Relaxed structures from a DFT study of HCO adsorbed on Si-terminated NbSi2(10-12)

They can include metastable forms and reference structures, such as a clean host or a free molecule. Learned potentials proposed many of the starting structures, and made any amorphous part.

A slab (CHNb27OSi60), relaxed in rev-vdW-DF2 with the first 45 atoms held:
90
Lattice="14.3393 0 0 -4.658 10.7008 0 0 0 22.5" pbc="T T F"
Si 10.837 1.617 6
Si 6.56 2.243 6.037
Si -0.275 5.184 6
Si 9.787 5.81 6.037
Si 2.952 8.751 6
Si -1.325 9.377 6.037
Si 13.782 0.504 6.487
Si 2.67 4.071 6.487
Si 5.897 7.638 6.487
Nb 8.364 0.541 6.881
Si 4.105 1.081 6.863
Nb 11.592 4.108 6.881
Si 7.332 4.648 6.863
Nb 0.479 7.674 6.881
Si 10.559 8.215 6.863
Nb 0.284 2.986 7.313
Nb 3.511 6.553 7.313
Nb 6.738 10.12 7.313
Nb 1.702 0.082 7.744
Nb 4.929 3.648 7.744
Nb 8.156 7.215 7.744
Si 9.119 3.031 7.763
Si -1.993 6.598 7.763
Si 1.234 10.165 7.763
Si 12.238 1.901 8.138
Si 1.126 5.468 8.138
Si 4.353 9.035 8.138
Si 6.803 2.023 8.588
Si 2.526 2.649 8.626
Si 10.03 5.59 8.588
Si 5.753 6.216 8.626
Si -1.082 9.157 8.588
Si 8.981 9.783 8.626
Si 9.748 0.911 9.076
Si -1.364 4.478 9.076
Si 1.863 8.045 9.076
Nb 4.331 0.947 9.47
Si 0.071 1.487 9.451
Nb 7.558 4.514 9.47
Si 3.298 5.054 9.451
Nb 10.785 8.081 9.47
Si 6.525 8.621 9.451
Nb 10.589 3.393 9.901
Nb -0.523 6.96 9.901
Nb 2.704 10.526 9.901
Nb 11.998 0.496 10.321
Si 5.113 3.429 10.316
Nb 0.892 4.045 10.337
Si 8.309 6.992 10.315
Nb 4.123 7.625 10.309
Si -2.807 10.564 10.334
Si 8.207 2.305 10.716
Si 11.446 5.87 10.709
Si 0.347 9.433 10.71
Si 2.803 2.438 11.143
Si 12.848 3.086 11.207
Si 5.986 5.996 11.233
Si 1.701 6.621 11.184
Si 9.192 9.568 11.2
Si 4.952 10.199 11.177
Si 8.914 4.899 11.721
Si -2.188 8.479 11.712
Si 5.63 1.339 11.781
Nb 3.569 4.999 12.001
Nb 6.756 8.513 12.049
Nb 0.355 1.386 12.082
Si 10.458 1.897 12.194
Si -0.684 5.44 12.236
Si 2.572 9.06 12.201
Nb 6.574 3.761 12.434
Nb 9.795 7.336 12.391
Nb 3.264 0.236 12.477
Nb 7.935 0.89 12.867
Si 1.366 4.037 12.947
Nb 11.176 4.449 12.86
Si 4.375 7.428 12.939
Nb 0.074 8.025 12.875
Si 12.362 0.151 12.975
Si 7.388 6.196 13.232
Si -3.823 9.711 13.24
Si 4.147 2.805 13.266
Si 12.634 2.478 13.583
Si 8.909 3.279 13.586
Si 2.001 6.492 13.608
Si -2.205 6.867 13.602
Si 4.954 9.803 13.579
Si 1.012 10.403 13.609
O 1.41 2.502 13.815
C 2.722 1.852 14.057
H 2.731 1.505 15.1

A slab (CHNb27OSi60), relaxed in rev-vdW-DF2 with the first 45 atoms held:
90
Lattice="14.3393 0 0 -4.658 10.7008 0 0 0 22.5" pbc="T T F"
Si 10.837 1.617 6
Si 6.56 2.243 6.037
Si -0.275 5.184 6
Si 9.787 5.81 6.037
Si 2.952 8.751 6
Si -1.325 9.377 6.037
Si 13.782 0.504 6.487
Si 2.67 4.071 6.487
Si 5.897 7.638 6.487
Nb 8.364 0.541 6.881
Si 4.105 1.081 6.863
Nb 11.592 4.108 6.881
Si 7.332 4.648 6.863
Nb 0.479 7.674 6.881
Si 10.559 8.215 6.863
Nb 0.284 2.986 7.313
Nb 3.511 6.553 7.313
Nb 6.738 10.12 7.313
Nb 1.702 0.082 7.744
Nb 4.929 3.648 7.744
Nb 8.156 7.215 7.744
Si 9.119 3.031 7.763
Si -1.993 6.598 7.763
Si 1.234 10.165 7.763
Si 12.238 1.901 8.138
Si 1.126 5.468 8.138
Si 4.353 9.035 8.138
Si 6.803 2.023 8.588
Si 2.526 2.649 8.626
Si 10.03 5.59 8.588
Si 5.753 6.216 8.626
Si -1.082 9.157 8.588
Si 8.981 9.783 8.626
Si 9.748 0.911 9.076
Si -1.364 4.478 9.076
Si 1.863 8.045 9.076
Nb 4.331 0.947 9.47
Si 0.071 1.487 9.451
Nb 7.558 4.514 9.47
Si 3.298 5.054 9.451
Nb 10.785 8.081 9.47
Si 6.525 8.621 9.451
Nb 10.589 3.393 9.901
Nb -0.523 6.96 9.901
Nb 2.704 10.526 9.901
Nb 12.004 0.493 10.34
Si 5.082 3.424 10.316
Nb 0.897 4.065 10.304
Si 8.316 6.992 10.334
Nb 4.106 7.628 10.309
Si -2.77 10.56 10.323
Si 8.227 2.302 10.711
Si 11.454 5.871 10.71
Si 0.33 9.437 10.715
Si 9.211 9.561 11.124
Si 2.749 2.429 11.24
Si 12.818 3.063 11.17
Si 5.955 6.005 11.222
Si 1.722 6.631 11.172
Si 4.965 10.213 11.189
Si 5.693 1.328 11.716
Si 8.937 4.909 11.695
Si -2.235 8.46 11.775
Nb 0.322 1.431 12.002
Nb 3.528 4.944 12.046
Nb 6.814 8.523 12.091
Si -0.653 5.488 12.201
Si 2.586 9.037 12.205
Si 10.454 1.874 12.268
Nb 3.357 0.194 12.438
Nb 6.575 3.77 12.39
Nb 9.73 7.378 12.474
Nb 7.957 0.885 12.865
Si 1.145 3.862 12.932
Nb 11.188 4.469 12.871
Si 4.428 7.336 12.95
Nb 0.06 8.026 12.869
Si 12.45 0.396 12.991
Si 4.175 2.635 13.226
Si 7.336 6.13 13.235
Si -3.753 9.93 13.161
Si 13.077 2.89 13.589
Si 8.913 3.306 13.603
Si 1.742 6.239 13.577
Si -2.188 6.831 13.613
Si 4.863 9.69 13.578
Si 1.037 10.416 13.596
C 7.992 9.429 13.897
O 9.408 8.965 14.072
H 7.539 9.372 14.896

A slab (CHNb27OSi60), relaxed in rev-vdW-DF2 with the first 45 atoms held:
90
Lattice="14.3393 0 0 -4.658 10.7008 0 0 0 22.5" pbc="T T F"
Si 10.837 1.617 6
Si 6.56 2.243 6.037
Si -0.275 5.184 6
Si 9.787 5.81 6.037
Si 2.952 8.751 6
Si -1.325 9.377 6.037
Si 13.782 0.504 6.487
Si 2.67 4.071 6.487
Si 5.897 7.638 6.487
Nb 8.364 0.541 6.881
Si 4.105 1.081 6.863
Nb 11.592 4.108 6.881
Si 7.332 4.648 6.863
Nb 0.479 7.674 6.881
Si 10.559 8.215 6.863
Nb 0.284 2.986 7.313
Nb 3.511 6.553 7.313
Nb 6.738 10.12 7.313
Nb 1.702 0.082 7.744
Nb 4.929 3.648 7.744
Nb 8.156 7.215 7.744
Si 9.119 3.031 7.763
Si -1.993 6.598 7.763
Si 1.234 10.165 7.763
Si 12.238 1.901 8.138
Si 1.126 5.468 8.138
Si 4.353 9.035 8.138
Si 6.803 2.023 8.588
Si 2.526 2.649 8.626
Si 10.03 5.59 8.588
Si 5.753 6.216 8.626
Si -1.082 9.157 8.588
Si 8.981 9.783 8.626
Si 9.748 0.911 9.076
Si -1.364 4.478 9.076
Si 1.863 8.045 9.076
Nb 4.331 0.947 9.47
Si 0.071 1.487 9.451
Nb 7.558 4.514 9.47
Si 3.298 5.054 9.451
Nb 10.785 8.081 9.47
Si 6.525 8.621 9.451
Nb 10.589 3.393 9.901
Nb -0.523 6.96 9.901
Nb 2.704 10.526 9.901
Nb 12.016 0.5 10.324
Si 5.081 3.42 10.317
Nb 0.882 4.06 10.314
Si 8.32 6.992 10.325
Nb 4.12 7.634 10.312
Si -2.798 10.564 10.329
Si 8.22 2.303 10.701
Si 0.35 9.433 10.709
Si 11.447 5.873 10.779
Si 12.833 3.088 11.214
Si 5.944 5.988 11.226
Si 1.723 6.602 11.16
Si 9.207 9.553 11.232
Si 4.961 10.204 11.174
Si 2.727 2.427 11.264
Si -2.126 8.451 11.577
Si 5.709 1.325 11.706
Si 8.952 4.893 11.698
Nb 0.302 1.371 12.023
Nb 6.768 8.509 12.036
Nb 3.539 4.944 12.055
Si 10.488 1.911 12.219
Si -0.647 5.497 12.17
Si 2.589 9.031 12.212
Nb 3.368 0.198 12.427
Nb 6.593 3.765 12.388
Nb 9.807 7.357 12.45
Nb 7.971 0.878 12.857
Si 1.177 3.8 12.923
Si 4.397 7.38 12.948
Nb 0.075 8.045 12.868
Si 12.247 0.221 12.97
Nb 11.189 4.527 13.039
Si 4.218 2.621 13.228
Si 7.397 6.194 13.183
Si -3.709 9.884 13.262
Si 12.819 2.562 13.607
Si 8.891 3.237 13.562
Si 1.909 6.401 13.572
Si 4.931 9.749 13.579
Si 1.06 10.436 13.592
Si -2.313 8.05 13.964
C 10.814 6.627 14.424
O 11.35 5.425 14.796
H 9.975 6.939 15.084

A slab (CHNb27OSi60), relaxed in rev-vdW-DF2 with the first 45 atoms held:
90
Lattice="14.3393 0 0 -4.658 10.7008 0 0 0 22.5" pbc="T T F"
Si 10.837 1.617 6
Si 6.56 2.243 6.037
Si -0.275 5.184 6
Si 9.787 5.81 6.037
Si 2.952 8.751 6
Si -1.325 9.377 6.037
Si 13.782 0.504 6.487
Si 2.67 4.071 6.487
Si 5.897 7.638 6.487
Nb 8.364 0.541 6.881
Si 4.105 1.081 6.863
Nb 11.592 4.108 6.881
Si 7.332 4.648 6.863
Nb 0.479 7.674 6.881
Si 10.559 8.215 6.863
Nb 0.284 2.986 7.313
Nb 3.511 6.553 7.313
Nb 6.738 10.12 7.313
Nb 1.702 0.082 7.744
Nb 4.929 3.648 7.744
Nb 8.156 7.215 7.744
Si 9.119 3.031 7.763
Si -1.993 6.598 7.763
Si 1.234 10.165 7.763
Si 12.238 1.901 8.138
Si 1.126 5.468 8.138
Si 4.353 9.035 8.138
Si 6.803 2.023 8.588
Si 2.526 2.649 8.626
Si 10.03 5.59 8.588
Si 5.753 6.216 8.626
Si -1.082 9.157 8.588
Si 8.981 9.783 8.626
Si 9.748 0.911 9.076
Si -1.364 4.478 9.076
Si 1.863 8.045 9.076
Nb 4.331 0.947 9.47
Si 0.071 1.487 9.451
Nb 7.558 4.514 9.47
Si 3.298 5.054 9.451
Nb 10.785 8.081 9.47
Si 6.525 8.621 9.451
Nb 10.589 3.393 9.901
Nb -0.523 6.96 9.901
Nb 2.704 10.526 9.901
Nb 12.007 0.49 10.298
Si 5.08 3.421 10.323
Nb 0.893 4.059 10.311
Si 8.331 6.994 10.318
Nb 4.125 7.624 10.307
Si -2.799 10.557 10.32
Si 8.223 2.303 10.725
Si 11.446 5.862 10.714
Si 0.337 9.436 10.71
Si 2.724 2.424 11.23
Si 12.841 3.072 11.185
Si 1.722 6.641 11.183
Si 9.187 9.563 11.243
Si 4.947 10.193 11.168
Si 5.967 5.99 11.265
Si 5.707 1.338 11.725
Si -2.173 8.464 11.709
Si 8.886 4.873 11.762
Nb 0.313 1.381 12.043
Nb 3.529 4.949 12.034
Nb 6.759 8.518 12.025
Si 10.499 1.859 12.149
Si -0.645 5.454 12.216
Si 2.569 9.014 12.209
Nb 3.366 0.198 12.398
Nb 9.83 7.338 12.404
Nb 6.551 3.779 12.505
Si 12.29 0.216 12.929
Nb 7.985 0.882 12.866
Nb 11.174 4.45 12.867
Si 4.379 7.376 12.934
Nb 0.079 8.025 12.87
Si 1.18 3.787 12.952
Si 4.114 2.623 13.225
Si -3.695 9.768 13.209
Si 7.519 6.362 13.261
Si 12.805 2.611 13.583
Si 1.679 6.158 13.579
Si -2.184 6.841 13.584
Si 4.991 9.779 13.574
Si 1.053 10.419 13.612
Si 8.947 3.217 13.722
C 6.819 5.076 14.381
O 7.475 3.864 14.571
H 5.985 5.207 15.078

A slab (CHNb27OSi60), relaxed in rev-vdW-DF2 with the first 45 atoms held:
90
Lattice="14.3393 0 0 -4.658 10.7008 0 0 0 22.5" pbc="T T F"
Si 10.837 1.617 6
Si 6.56 2.243 6.037
Si -0.275 5.184 6
Si 9.787 5.81 6.037
Si 2.952 8.751 6
Si -1.325 9.377 6.037
Si 13.782 0.504 6.487
Si 2.67 4.071 6.487
Si 5.897 7.638 6.487
Nb 8.364 0.541 6.881
Si 4.105 1.081 6.863
Nb 11.592 4.108 6.881
Si 7.332 4.648 6.863
Nb 0.479 7.674 6.881
Si 10.559 8.215 6.863
Nb 0.284 2.986 7.313
Nb 3.511 6.553 7.313
Nb 6.738 10.12 7.313
Nb 1.702 0.082 7.744
Nb 4.929 3.648 7.744
Nb 8.156 7.215 7.744
Si 9.119 3.031 7.763
Si -1.993 6.598 7.763
Si 1.234 10.165 7.763
Si 12.238 1.901 8.138
Si 1.126 5.468 8.138
Si 4.353 9.035 8.138
Si 6.803 2.023 8.588
Si 2.526 2.649 8.626
Si 10.03 5.59 8.588
Si 5.753 6.216 8.626
Si -1.082 9.157 8.588
Si 8.981 9.783 8.626
Si 9.748 0.911 9.076
Si -1.364 4.478 9.076
Si 1.863 8.045 9.076
Nb 4.331 0.947 9.47
Si 0.071 1.487 9.451
Nb 7.558 4.514 9.47
Si 3.298 5.054 9.451
Nb 10.785 8.081 9.47
Si 6.525 8.621 9.451
Nb 10.589 3.393 9.901
Nb -0.523 6.96 9.901
Nb 2.704 10.526 9.901
Nb 12.009 0.502 10.302
Si 5.086 3.434 10.334
Nb 0.889 4.081 10.328
Si 8.311 6.987 10.318
Nb 4.124 7.621 10.325
Si -2.792 10.563 10.32
Si 8.227 2.295 10.707
Si 11.445 5.869 10.709
Si 0.328 9.441 10.709
Si 12.835 3.065 11.166
Si 1.728 6.657 11.249
Si 9.186 9.568 11.237
Si 4.95 10.18 11.151
Si 2.712 2.438 11.25
Si 5.956 5.99 11.26
Si 5.703 1.32 11.705
Si 8.935 4.893 11.707
Si -2.185 8.464 11.703
Nb 0.299 1.386 12.045
Nb 3.528 4.966 12.039
Nb 6.787 8.528 12.032
Si 10.468 1.921 12.213
Si -0.721 5.452 12.157
Si 2.544 9.028 12.235
Nb 3.352 0.211 12.41
Nb 6.61 3.753 12.405
Nb 9.806 7.337 12.402
Nb 0.046 8.023 12.845
Si 12.287 0.317 12.921
Nb 7.967 0.901 12.87
Nb 11.187 4.458 12.865
Si 1.143 3.825 12.972
Si 4.49 7.627 12.966
Si 4.184 2.641 13.196
Si 7.454 6.206 13.209
Si -3.695 9.774 13.198
Si 12.93 2.748 13.581
Si 8.916 3.3 13.615
Si -2.205 6.862 13.606
Si 5.271 10.111 13.57
Si 1.031 10.435 13.611
Si 1.53 6.09 13.735
C 3.931 6.152 14.03
H 4.754 5.742 14.635
O 2.775 6.33 14.846
